Relaxed structures from a DFT study of B on Ge's site in SiGe (F-43m); an ordered alloy

They can include metastable forms, forms that only their symmetry keeps from distorting, and reference structures, such as a clean host or a free molecule. Many lattices were held, and may come from another functional. Learned potentials proposed many of the starting structures, and made any amorphous part.

A supercell with the defect (1 B, 31 Ge and 32 Si atoms, charge -1), relaxed in r2SCAN:
64
Lattice="-0.0001 0 -11.0936 11.0935 0 0.0001 0 -11.0935 0" pbc="T T T"
Ge 2.778 -8.324 -11.09
Ge 5.55 -5.551 -11.09
Ge 5.605 -11.084 -11.035
Ge 8.311 -8.378 -11.035
Ge 8.331 -2.72 -11.04
Ge 11.04 -0.01 -11.04
Si 1.376 -9.704 -9.709
Si 4.184 -6.958 -9.696
Si 9.707 -6.941 -9.709
Si 1.363 -4.137 -9.705
Si 6.931 -4.15 -9.709
Si 4.167 -1.387 -9.709
Si 7.114 -9.887 -9.526
Si 9.531 -1.211 -9.544
Ge 5.605 -8.378 -8.329
Ge 11.04 -8.373 -8.309
Ge 2.773 -5.546 -8.321
Ge 8.32 -5.546 -8.32
Ge 5.6 -2.72 -8.309
Ge 11.039 -2.719 -8.344
Ge 2.773 0 -8.32
B 8.331 -0.013 -8.308
Si 9.53 -9.871 -7.11
Si 7.096 -1.211 -7.109
Si 4.167 -9.705 -6.933
Si 1.361 -6.954 -6.94
Si 6.932 -6.941 -6.933
Si 4.18 -4.135 -6.94
Si 9.703 -4.143 -6.937
Si 1.369 -1.383 -6.937
Ge 11.039 -11.069 -5.601
Ge 8.331 -8.374 -5.6
Ge 2.771 -8.321 -5.55
Ge 5.547 -5.544 -5.55
Ge 11.087 -5.545 -5.553
Ge 2.772 -2.766 -5.553
Ge 8.296 -2.719 -5.601
Ge 5.6 -0.011 -5.6
Si 1.363 -9.709 -4.183
Si 6.931 -9.704 -4.17
Si 9.7 -6.954 -4.186
Si 4.16 -6.933 -4.16
Si 1.384 -4.157 -4.163
Si 6.935 -4.137 -4.183
Si 4.18 -1.38 -4.185
Si 9.703 -1.383 -4.177
Ge 2.773 -11.092 -2.774
Ge 5.55 -8.323 -2.768
Ge 11.09 -8.32 -2.776
Ge 2.772 -5.545 -2.774
Ge 8.319 -5.546 -2.774
Ge 5.547 -2.769 -2.776
Ge 11.087 -2.766 -2.775
Ge 8.32 0 -2.774
Si 4.185 -9.717 -1.362
Si 9.707 -9.705 -1.379
Si 6.944 -6.958 -1.362
Si 1.387 -6.933 -1.387
Si 4.16 -4.16 -1.387
Si 9.7 -4.135 -1.367
Si 1.361 -1.38 -1.366
Si 6.932 -1.387 -1.379
Ge 11.09 -5.544 0.001
Ge 2.771 -2.769 0.001

A supercell with the defect (1 B, 31 Ge and 32 Si atoms, charge -1), relaxed in PBEsol:
64
Lattice="-0.0001 0 -11.0936 11.0935 0 0.0001 0 -11.0935 0" pbc="T T T"
Ge 2.778 -8.324 -11.09
Ge 5.55 -5.552 -11.09
Ge 5.61 -11.083 -11.03
Ge 8.309 -8.383 -11.03
Ge 8.332 -2.717 -11.036
Ge 11.037 -0.012 -11.036
Si 1.376 -9.705 -9.709
Si 4.186 -6.96 -9.695
Si 9.707 -6.941 -9.709
Si 1.362 -4.135 -9.705
Si 6.931 -4.15 -9.709
Si 4.168 -1.387 -9.709
Si 7.123 -9.896 -9.517
Si 9.525 -1.205 -9.539
Ge 5.61 -8.383 -8.331
Ge 11.037 -8.377 -8.308
Ge 2.773 -5.546 -8.321
Ge 8.32 -5.546 -8.32
Ge 5.604 -2.717 -8.308
Ge 11.036 -2.715 -8.348
Ge 2.773 0 -8.32
B 8.336 -0.015 -8.304
Si 9.525 -9.874 -7.115
Si 7.101 -1.205 -7.115
Si 4.168 -9.705 -6.933
Si 1.36 -6.955 -6.941
Si 6.931 -6.941 -6.933
Si 4.181 -4.133 -6.941
Si 9.702 -4.141 -6.938
Si 1.368 -1.382 -6.938
Ge 11.036 -11.065 -5.604
Ge 8.332 -8.377 -5.603
Ge 2.771 -8.32 -5.551
Ge 5.547 -5.544 -5.551
Ge 11.086 -5.545 -5.554
Ge 2.771 -2.766 -5.554
Ge 8.292 -2.715 -5.604
Ge 5.604 -0.012 -5.603
Si 1.362 -9.709 -4.185
Si 6.931 -9.705 -4.171
Si 9.699 -6.955 -4.187
Si 4.16 -6.933 -4.16
Si 1.384 -4.157 -4.163
Si 6.935 -4.135 -4.185
Si 4.181 -1.379 -4.187
Si 9.702 -1.382 -4.179
Ge 2.773 -11.092 -2.774
Ge 5.55 -8.324 -2.768
Ge 11.089 -8.32 -2.776
Ge 2.772 -5.545 -2.774
Ge 8.319 -5.546 -2.774
Ge 5.547 -2.769 -2.776
Ge 11.086 -2.766 -2.775
Ge 8.32 0 -2.774
Si 4.186 -9.719 -1.36
Si 9.707 -9.705 -1.379
Si 6.945 -6.96 -1.361
Si 1.386 -6.933 -1.387
Si 4.16 -4.16 -1.387
Si 9.699 -4.133 -1.365
Si 1.359 -1.379 -1.365
Si 6.931 -1.387 -1.379
Ge 11.089 -5.544 0.001
Ge 2.771 -2.769 0

A supercell with the defect (1 B, 31 Ge and 32 Si atoms, charge -1), relaxed in RPBE:
64
Lattice="-0.0001 0 -11.0936 11.0935 0 0.0001 0 -11.0935 0" pbc="T T T"
Ge 2.778 -8.323 -11.09
Ge 5.55 -5.551 -11.09
Ge 5.61 -11.081 -11.03
Ge 8.308 -8.384 -11.03
Ge 8.333 -2.716 -11.036
Ge 11.036 -0.013 -11.036
Si 1.376 -9.705 -9.709
Si 4.186 -6.96 -9.695
Si 9.707 -6.941 -9.709
Si 1.362 -4.135 -9.704
Si 6.931 -4.15 -9.709
Si 4.168 -1.387 -9.709
Si 7.124 -9.898 -9.516
Si 9.523 -1.204 -9.537
Ge 5.61 -8.384 -8.332
Ge 11.036 -8.377 -8.307
Ge 2.773 -5.546 -8.321
Ge 8.32 -5.546 -8.32
Ge 5.604 -2.716 -8.307
Ge 11.035 -2.714 -8.349
Ge 2.773 0 -8.32
B 8.335 -0.014 -8.305
Si 9.524 -9.876 -7.116
Si 7.102 -1.204 -7.117
Si 4.168 -9.705 -6.933
Si 1.359 -6.955 -6.941
Si 6.931 -6.941 -6.933
Si 4.182 -4.133 -6.941
Si 9.702 -4.141 -6.938
Si 1.368 -1.382 -6.938
Ge 11.035 -11.065 -5.605
Ge 8.333 -8.377 -5.604
Ge 2.771 -8.32 -5.551
Ge 5.547 -5.544 -5.551
Ge 11.086 -5.545 -5.554
Ge 2.771 -2.766 -5.554
Ge 8.291 -2.715 -5.605
Ge 5.604 -0.013 -5.604
Si 1.362 -9.71 -4.185
Si 6.931 -9.705 -4.171
Si 9.699 -6.955 -4.187
Si 4.16 -6.933 -4.16
Si 1.384 -4.157 -4.163
Si 6.936 -4.135 -4.184
Si 4.181 -1.379 -4.187
Si 9.702 -1.382 -4.179
Ge 2.773 -11.092 -2.774
Ge 5.55 -8.324 -2.769
Ge 11.089 -8.32 -2.776
Ge 2.772 -5.545 -2.774
Ge 8.319 -5.546 -2.773
Ge 5.547 -2.769 -2.776
Ge 11.086 -2.766 -2.775
Ge 8.32 0 -2.774
Si 4.186 -9.719 -1.36
Si 9.707 -9.705 -1.379
Si 6.946 -6.96 -1.36
Si 1.387 -6.933 -1.387
Si 4.16 -4.16 -1.387
Si 9.699 -4.133 -1.365
Si 1.359 -1.379 -1.365
Si 6.931 -1.387 -1.379
Ge 11.089 -5.544 0.001
Ge 2.771 -2.769 0
